Relaxed structures from a DFT study of an interstitial N2 molecule in amorphous InGaZnO4 (cooled at 3 K/ps)

They can include metastable forms and reference structures, such as a clean host or a free molecule. Learned potentials proposed many of the starting structures, and made any amorphous part.

A periodic cell (24 Ga, 24 In, 2 N, 96 O and 24 Zn atoms), relaxed in r2SCAN:
170
Lattice="12.899 0 0 0 12.899 0 0 0 12.899" pbc="T T T"
O 5.367 6.637 0.236
O 1.713 2.897 0.339
O 5.119 3.872 0.375
O 7.713 4.763 0.412
O 8.052 8.119 0.534
O 6.943 1.525 0.594
O 2.227 7.821 0.553
O 11.017 8.544 0.569
O 8.704 10.919 0.777
O 0.13 5.218 0.923
Ga 9.643 7.338 0.894
Ga 5.218 1.051 1.015
Zn 2.062 0.918 1.06
Zn 1.453 9.689 1.119
O 3.331 10.351 1.105
Ga 6.12 5.238 1.192
In 4.332 8.349 1.169
In 8.528 0.135 1.253
Zn 3.438 3.501 1.26
In 9.661 4.32 1.315
Zn 10.413 10.133 1.447
In 12.768 3.235 1.461
O 5.289 12.152 1.485
Ga 11.597 0.154 1.734
In 1.719 6.195 1.801
O 3.739 1.683 1.892
Zn 7.582 9.54 1.887
O 0.193 1.243 2.11
O 10.147 1.226 2.116
Ga 3.769 11.567 2.412
O 9.634 6.356 2.475
O 5.802 9.116 2.546
O 2.882 4.7 2.574
O 11.283 11.441 2.567
O 2.22 12.492 2.735
O 11.281 3.945 2.785
O 8.542 3.64 2.941
O 3.36 7.372 2.85
O 6.069 5.585 2.955
O 9.242 9.397 3.021
O 1.196 9.648 3.01
O 8.075 12.236 3.157
O 0.69 6.816 3.509
O 5.718 1.478 3.619
Zn 11.902 5.599 3.583
Ga 1.121 0.737 3.706
Zn 10.097 2.43 3.707
In 7.998 5.527 3.785
Ga 2.007 8.238 3.92
Zn 7.182 2.623 3.979
In 4.125 5.694 3.959
O 4.661 11.35 4.05
Zn 6.343 12.548 3.951
O 2.061 2.219 4.092
Zn 9.997 7.986 4.064
In 9.691 11.235 4.055
Ga 3.978 1.985 4.15
Ga 5.134 9.462 4.21
In 0.163 10.518 4.561
O 12.735 12.644 4.561
O 4.198 3.68 4.889
O 3.501 8.953 4.866
O 11.263 6.841 5.038
O 11.1 9.871 5.011
O 8.681 1.973 5.091
O 8.5 7.031 5.113
O 11.42 2.136 5.196
O 0.066 4.549 5.181
Zn 1.969 3.784 5.324
O 7.296 4.185 5.284
O 6.428 9.296 5.477
Zn 3.423 11.944 5.518
O 2.446 5.777 5.618
O 0.996 8.582 5.633
O 3.749 0.901 5.748
O 5.213 6.308 5.659
In 0.408 6.569 5.816
O 7.004 12.395 5.818
O 9.982 12.453 5.827
Ga 11.614 0.454 5.863
Zn 6.753 7.455 6.015
O 1.641 11.213 5.995
Zn 5.615 4.278 6.055
Ga 8.428 0.555 6.191
Ga 11.762 3.631 6.166
Zn 9.866 6.441 6.428
Zn 8.484 3.438 6.606
O 10.181 4.522 6.636
In 2.661 9.348 6.761
Zn 11.08 9.314 6.807
In 6.327 10.8 6.904
O 4.232 10.885 6.962
O 2.038 3.003 7.18
In 3.728 5.993 7.229
O 12.519 0.519 7.44
Ga 3.156 1.569 7.374
O 7.957 1.565 7.712
O 7.383 7.053 7.792
O 5.294 4.662 7.893
O 0.195 6.201 7.886
O 3.585 7.885 7.916
O 10.348 7.861 7.872
O 11.91 10.636 7.867
In 0.872 11.852 7.921
O 12.203 3.404 7.964
O 7.778 10.194 8.247
O 4.613 2.085 8.389
Zn 6.21 1.035 8.522
O 8.301 4.189 8.525
O 2.687 0.141 8.578
In 1.069 4.383 8.564
O 2.204 10.329 8.618
Zn 10.502 4.24 8.678
Ga 3.959 11.301 8.822
O 5.77 12.09 8.786
Zn 12.02 1.662 8.874
In 8.537 8.301 8.912
O 2.993 5.039 9.008
In 6.737 5.576 9.111
Zn 11.955 7.16 9.095
Ga 4.293 3.674 9.302
N 10.052 12.279 9.343
N 8.963 12.373 9.301
Ga 8.412 2.571 9.428
O 5.066 9.755 9.383
O 10.221 2.262 9.496
Ga 4.195 8.176 9.62
Ga 11.682 10.411 9.653
Ga 6.691 10.598 9.775
O 12.585 8.811 9.963
O 10.81 5.581 10.068
O 0.185 11.625 10.137
O 6.941 1.824 10.269
O 5.347 6.94 10.298
O 5.625 4.275 10.545
O 8.04 6.561 10.534
O 3.082 2.752 10.561
O 0.5 4.242 10.62
O 7.8 9.217 10.634
O 12.463 1.436 10.701
O 2.693 8.262 10.693
In 1.696 10.108 10.665
O 3.453 11.431 10.727
In 3.176 0.685 10.761
Ga 9.229 5.346 11.129
O 10.575 9.999 11.063
O 8.752 3.568 11.2
O 6.832 11.462 11.414
Zn 7.145 0.408 11.53
In 10.569 1.766 11.629
Ga 1.944 3.745 11.607
Zn 4.575 5.56 11.627
Ga 0.09 12.824 11.593
O 0.014 7.09 11.739
Ga 1.849 7.081 11.793
In 6.719 7.806 11.835
In 12.058 5.202 11.912
Ga 12.012 8.802 11.883
Zn 8.79 10.414 11.853
O 2.687 5.434 12.027
O 9.016 0.526 12.115
O 4.804 0.558 12.095
In 6.8 3.216 12.055
O 1.781 0.12 12.243
O 5.293 9.227 12.426
O 0.501 9.969 12.399
In 4.868 11.234 12.402
O 10.128 5.89 12.685
O 11.652 12.888 12.821
O 11.163 3.354 12.887

A periodic cell (24 Ga, 24 In, 2 N, 96 O and 24 Zn atoms), relaxed in HSE06:
170
Lattice="12.899 0 0 0 12.899 0 0 0 12.899" pbc="T T T"
O 1.685 2.922 0.339
O 5.396 6.648 0.258
O 5.128 3.901 0.352
O 7.723 4.745 0.427
O 8.069 8.15 0.502
O 6.936 1.513 0.551
O 2.254 7.794 0.577
O 11.02 8.548 0.584
O 8.707 10.936 0.771
Ga 5.207 1.005 0.876
O 0.141 5.225 0.934
Ga 9.64 7.348 0.883
Zn 2.042 0.927 1.01
Zn 1.475 9.674 1.131
O 3.344 10.325 1.125
In 8.539 0.143 1.239
Ga 6.131 5.236 1.199
In 4.348 8.347 1.188
Zn 3.459 3.468 1.277
In 9.66 4.34 1.323
In 12.749 3.243 1.433
Zn 10.409 10.147 1.445
O 5.289 12.13 1.411
Ga 11.602 0.177 1.735
O 3.745 1.627 1.716
In 1.741 6.176 1.815
Zn 7.589 9.548 1.88
O 10.145 1.236 2.106
O 0.196 1.272 2.118
Ga 3.785 11.591 2.378
O 9.596 6.376 2.465
O 2.932 4.705 2.569
O 5.81 9.117 2.555
O 11.268 11.471 2.559
O 2.221 12.482 2.704
O 11.281 3.959 2.766
O 8.545 3.658 2.945
O 3.372 7.373 2.878
O 6.07 5.561 2.965
O 9.243 9.421 3.033
O 1.155 9.626 3.02
O 8.081 12.266 3.144
O 0.718 6.796 3.516
Zn 11.938 5.588 3.584
Ga 1.159 0.738 3.676
O 5.677 1.503 3.691
Zn 10.091 2.435 3.7
In 7.99 5.53 3.786
Ga 2.007 8.243 3.924
Zn 7.175 2.644 3.981
In 4.129 5.693 3.976
Zn 9.978 7.969 4.037
In 9.698 11.257 4.04
O 4.665 11.381 4.026
Zn 6.354 12.574 3.954
O 2.134 2.184 4.122
Ga 5.127 9.488 4.204
Ga 4.014 1.988 4.35
In 0.173 10.527 4.569
O 12.773 12.657 4.551
O 3.486 9.01 4.855
O 4.191 3.708 4.984
O 11.273 6.845 5.016
O 11.115 9.914 5.016
O 8.67 1.978 5.081
O 8.495 7.025 5.11
O 11.407 2.144 5.205
O 0.068 4.543 5.19
O 7.303 4.197 5.287
Zn 1.967 3.778 5.359
O 6.406 9.31 5.479
Zn 3.422 11.914 5.525
O 2.44 5.775 5.641
O 1.013 8.563 5.641
O 5.197 6.328 5.667
Ga 11.634 0.457 5.839
In 0.413 6.564 5.817
O 7.025 12.384 5.813
O 9.991 12.475 5.8
O 3.752 0.865 5.854
Zn 6.749 7.473 6.019
O 1.63 11.2 6.01
Zn 5.647 4.339 6.088
Ga 8.434 0.562 6.182
Ga 11.757 3.635 6.174
Zn 9.886 6.444 6.403
Zn 8.49 3.439 6.602
O 10.184 4.528 6.643
In 2.662 9.336 6.766
Zn 11.058 9.347 6.806
In 6.322 10.813 6.896
O 4.232 10.865 6.974
O 2.002 2.979 7.209
In 3.714 5.991 7.243
O 12.516 0.494 7.428
Ga 3.126 1.564 7.446
O 7.95 1.569 7.697
O 7.344 7.055 7.805
O 5.279 4.685 7.92
O 0.172 6.189 7.874
O 3.572 7.876 7.929
O 10.323 7.875 7.856
O 11.898 10.629 7.898
In 0.854 11.83 7.929
O 12.196 3.404 7.966
O 7.762 10.181 8.226
O 4.597 2.087 8.425
Zn 6.201 1.034 8.533
O 8.289 4.197 8.52
O 2.664 0.129 8.617
In 1.047 4.387 8.576
O 2.194 10.323 8.617
Zn 10.497 4.239 8.687
Zn 11.997 1.653 8.847
Ga 3.957 11.275 8.832
O 5.762 12.076 8.776
In 8.515 8.294 8.884
O 2.971 5.018 8.995
In 6.73 5.575 9.128
Zn 11.933 7.158 9.08
Ga 4.283 3.68 9.325
N 10.037 12.275 9.331
N 8.956 12.373 9.259
Ga 8.403 2.582 9.414
O 5.06 9.742 9.4
O 10.205 2.271 9.489
Ga 4.188 8.163 9.631
Ga 11.684 10.39 9.678
Ga 6.693 10.579 9.754
O 12.564 8.785 9.977
O 10.809 5.583 10.076
O 0.182 11.604 10.146
O 6.956 1.823 10.263
O 5.34 6.936 10.318
O 5.63 4.27 10.548
O 8.03 6.548 10.54
O 3.076 2.747 10.579
O 0.492 4.251 10.631
O 7.804 9.193 10.607
In 3.175 0.675 10.738
O 12.428 1.421 10.675
O 2.685 8.26 10.699
In 1.698 10.1 10.666
O 3.441 11.403 10.729
Ga 9.233 5.35 11.131
O 10.588 10.001 11.093
O 8.744 3.581 11.191
O 6.863 11.44 11.385
Zn 7.18 0.391 11.499
In 10.569 1.786 11.616
Ga 1.942 3.753 11.61
Ga 0.079 12.83 11.572
Zn 4.591 5.544 11.669
O 0.026 7.093 11.772
Ga 1.858 7.084 11.813
In 6.719 7.805 11.827
In 12.064 5.22 11.923
Ga 12.022 8.797 11.903
Zn 8.781 10.387 11.852
O 4.848 0.502 11.977
O 2.691 5.436 12.014
O 9.036 0.55 12.119
In 6.812 3.223 12.05
O 1.772 0.134 12.195
O 5.304 9.215 12.439
O 0.525 9.944 12.401
In 4.886 11.201 12.353
O 10.128 5.895 12.688
O 11.677 0.017 12.828
O 11.151 3.371 12.877

A periodic cell (24 Ga, 24 In, 96 O and 24 Zn atoms), relaxed in r2SCAN:
168
Lattice="12.899 0 0 0 12.899 0 0 0 12.899" pbc="T T T"
O 5.383 6.636 0.229
O 1.739 2.893 0.329
O 5.148 3.864 0.377
O 7.74 4.749 0.406
O 11.003 8.546 0.53
O 6.975 1.515 0.581
O 2.243 7.819 0.55
O 8.033 8.05 0.584
O 8.681 10.903 0.782
O 0.151 5.21 0.904
Ga 9.653 7.318 0.89
Ga 5.247 1.055 1.025
Zn 2.088 0.916 1.062
Zn 1.472 9.684 1.118
O 3.35 10.352 1.103
Zn 3.461 3.504 1.25
Ga 6.147 5.242 1.183
In 4.353 8.344 1.17
In 8.538 0.116 1.255
In 9.684 4.296 1.312
In 12.785 3.225 1.441
Zn 10.4 10.13 1.422
O 5.311 12.153 1.493
Ga 11.611 0.153 1.733
In 1.733 6.191 1.797
O 3.764 1.688 1.896
Zn 7.591 9.517 1.882
O 0.211 1.237 2.105
O 10.155 1.223 2.107
Ga 3.791 11.563 2.416
O 9.671 6.338 2.476
O 11.286 11.432 2.544
O 2.903 4.699 2.566
O 5.812 9.113 2.556
O 2.245 12.495 2.735
O 11.307 3.931 2.776
O 3.375 7.369 2.847
O 8.566 3.625 2.949
O 6.094 5.582 2.948
O 9.261 9.39 3.017
O 1.214 9.647 3.009
O 8.097 12.247 3.169
O 0.702 6.816 3.502
O 5.739 1.476 3.614
Zn 11.912 5.59 3.576
Ga 1.137 0.736 3.703
Zn 10.108 2.419 3.71
In 8.023 5.523 3.778
Ga 2.024 8.233 3.918
Zn 7.204 2.612 3.994
In 4.148 5.69 3.95
In 9.71 11.23 4.046
Zn 6.362 12.546 3.959
Ga 3.994 1.985 4.139
O 2.075 2.22 4.085
Zn 10.019 7.985 4.061
O 4.677 11.348 4.056
Ga 5.152 9.461 4.222
O 12.747 12.636 4.546
In 0.179 10.51 4.564
O 4.215 3.678 4.885
O 3.515 8.951 4.868
O 11.279 6.837 5.027
O 11.115 9.873 5.02
O 8.696 1.971 5.129
O 8.515 7.03 5.107
O 11.433 2.135 5.192
O 0.078 4.549 5.184
Zn 1.98 3.786 5.316
O 7.311 4.186 5.281
O 6.444 9.295 5.494
Zn 3.437 11.944 5.521
O 2.457 5.779 5.612
O 1.011 8.582 5.63
O 3.756 0.903 5.741
O 5.23 6.309 5.653
In 0.415 6.571 5.813
O 7.022 12.39 5.819
O 10.009 12.447 5.815
Ga 11.636 0.451 5.857
Zn 6.773 7.448 6.013
O 1.649 11.214 6.002
Zn 5.629 4.277 6.053
Ga 8.457 0.53 6.218
Ga 11.772 3.631 6.166
Zn 9.888 6.455 6.423
Zn 8.509 3.441 6.594
O 10.195 4.534 6.628
In 2.675 9.351 6.761
Zn 11.053 9.382 6.834
In 6.351 10.804 6.916
O 4.249 10.887 6.964
O 2.036 3.002 7.173
In 3.742 5.998 7.221
O 12.569 0.545 7.416
Ga 3.162 1.574 7.365
O 7.975 1.49 7.753
O 7.407 7.068 7.797
O 5.318 4.677 7.89
O 0.195 6.206 7.886
O 3.595 7.887 7.918
O 10.351 7.886 7.857
O 11.846 10.733 7.892
In 0.885 11.864 7.928
O 12.196 3.401 7.97
O 7.834 10.26 8.264
O 4.627 2.102 8.363
Zn 6.205 1.034 8.517
O 8.321 4.146 8.515
O 2.71 0.146 8.58
In 1.071 4.385 8.556
O 2.208 10.333 8.622
Zn 10.495 4.224 8.674
Ga 3.975 11.304 8.821
O 5.779 12.092 8.793
Zn 12.029 1.645 8.868
In 8.551 8.334 8.909
O 3.003 5.035 8.992
In 6.771 5.574 9.105
Zn 11.937 7.154 9.086
Ga 4.31 3.683 9.292
Ga 8.428 2.512 9.411
O 5.092 9.755 9.371
O 10.226 2.179 9.496
Ga 4.212 8.18 9.619
Ga 11.657 10.464 9.667
Ga 6.715 10.602 9.774
O 12.495 8.824 9.963
O 10.814 5.563 10.061
O 0.207 11.636 10.138
O 6.933 1.828 10.271
O 5.372 6.952 10.294
O 5.642 4.285 10.536
O 8.058 6.548 10.539
O 3.11 2.754 10.556
O 0.521 4.242 10.614
O 7.834 9.23 10.644
O 12.488 1.44 10.694
O 2.701 8.272 10.686
In 1.72 10.128 10.675
O 3.478 11.432 10.727
In 3.199 0.689 10.763
Ga 9.239 5.323 11.135
O 10.574 10.149 11.091
O 8.775 3.54 11.192
O 6.852 11.474 11.406
Zn 7.149 0.423 11.53
In 10.574 1.726 11.621
Ga 1.967 3.748 11.598
Zn 4.595 5.578 11.612
Ga 0.116 12.838 11.594
O 0.029 7.094 11.72
Ga 1.863 7.084 11.788
In 6.753 7.82 11.835
Zn 8.801 10.593 11.801
In 12.074 5.199 11.899
Ga 12.018 8.813 11.872
In 6.813 3.222 12.041
O 2.708 5.439 12.015
O 9.037 0.434 12.085
O 4.82 0.556 12.106
O 1.807 0.113 12.246
O 5.318 9.233 12.433
O 0.517 9.962 12.395
In 4.887 11.236 12.412
O 10.149 5.872 12.683
O 11.676 0.003 12.819
O 11.176 3.331 12.873
